Relaxed point defects in HfSc2As2SiO12 (Imma)

Each is one defect in a periodic cell, named by the atoms that it adds and removes. Nearby atoms may have rearranged, and its site needn't be the most stable one. Unless it was free, the lattice is the bulk crystal's, which may come from another functional.

One O vacancy (As8Hf4O47Sc8Si4), relaxed in r2SCAN:
71
Lattice="-6.6646 -6.6703 0 6.6646 -6.6703 0 -3.3323 16.6758 9.143" pbc="T T T"
O -2.091 -8.324 0.311
O 2.041 -8.342 0.293
O -2.095 -1.678 0.295
O 2.052 -1.661 0.327
Si 3.346 -5.004 0.743
Hf -0.022 -8.386 0.757
Si -3.334 -5 0.765
Hf -0.018 -1.617 0.784
O -0.033 -10.44 1.115
O 0.009 -6.247 1.136
O -0.032 0.446 1.134
O 0.009 -3.765 1.153
O -3.348 -6.223 1.846
O -3.344 -3.777 1.846
O 3.376 -3.77 1.801
O -3.288 0.433 1.801
Sc -3.341 -1.65 2.162
Sc 3.328 -1.684 2.182
As 0.076 -5.011 2.311
As 0.329 1.677 2.388
O -5.452 -1.685 2.651
O -1.233 -1.672 2.668
O 5.439 -1.662 2.663
O 1.21 -1.648 2.668
O -1.192 -5.014 3.397
O -5.331 1.659 3.379
O -1.052 1.673 3.413
Sc -3.18 1.669 3.59
Sc 3.454 1.666 3.633
As -0.002 4.988 3.843
As -0.01 -1.654 3.852
O -3.362 -2.933 4.215
O -3.319 -0.408 4.197
O 3.313 -0.405 4.214
O -3.31 3.744 4.199
O 0.052 -0.382 4.929
O 0.066 3.716 4.921
O -6.69 3.753 4.939
O -0.016 6.246 4.938
As -3.339 -1.661 5.298
As -3.328 4.995 5.306
Sc -6.689 1.663 5.509
Sc -0.104 1.671 5.587
O 2.018 1.669 5.624
O -2.141 1.664 5.74
O -2.126 8.34 5.713
O -4.648 1.661 5.777
O -8.781 5.014 6.483
O -4.555 4.976 6.477
O -2.11 4.992 6.489
O 2.109 5.031 6.488
As -3.39 1.663 6.834
As -3.416 8.342 6.761
Sc -6.662 4.988 6.978
Sc -0.008 5.018 6.988
O -0.036 7.099 7.332
O -0.038 9.569 7.33
O -0.032 2.905 7.353
O -6.7 7.11 7.354
O -3.402 7.108 7.936
O -3.397 9.569 7.945
O -3.345 2.902 7.997
O -3.34 13.776 8.01
Hf -3.352 5.004 8.421
Si -6.691 8.343 8.417
Si -0.029 8.335 8.387
Hf -3.334 11.673 8.38
O -5.424 4.999 8.802
O -1.262 5.011 8.861
O -5.403 11.676 8.861
O -1.272 11.666 8.859
